Relaxed structures from a DFT study of the gas-phase insertion TaI5 + SiF2 → Ta(SiF2I)I4

They can include metastable forms and fragments. Learned potentials proposed many of the starting structures.

A free molecule (2 F, 5 I, 1 Si and 1 Ta atoms, singlet), relaxed in ωB97X-D3(BJ):
9
pbc="F F F"
Ta 0.893 0.314 0.489
F -2.513 -1.154 0.179
Si -1.398 -0.227 -0.472
F -2.257 0.672 -1.463
I 0.179 -1.624 -1.774
I 0.682 2.16 -1.386
I 0.137 -1.664 2.064
I 0.958 2.043 2.412
I 3.318 -0.52 -0.047

The reactants' complex (2 F, 5 I, 1 Si and 1 Ta atoms, singlet), relaxed in ωB97X-D3(BJ):
9
pbc="F F F"
Ta -0.361 -0.652 0.645
I 1.238 0.56 2.39
I -1.651 -1.314 -1.557
I -2.261 -1.183 2.295
I -1.217 1.96 0.057
I 0.998 -2.874 0.736
F 0.756 1.661 -2.637
Si 1.323 1.783 -1.134
F 1.174 0.059 -0.795
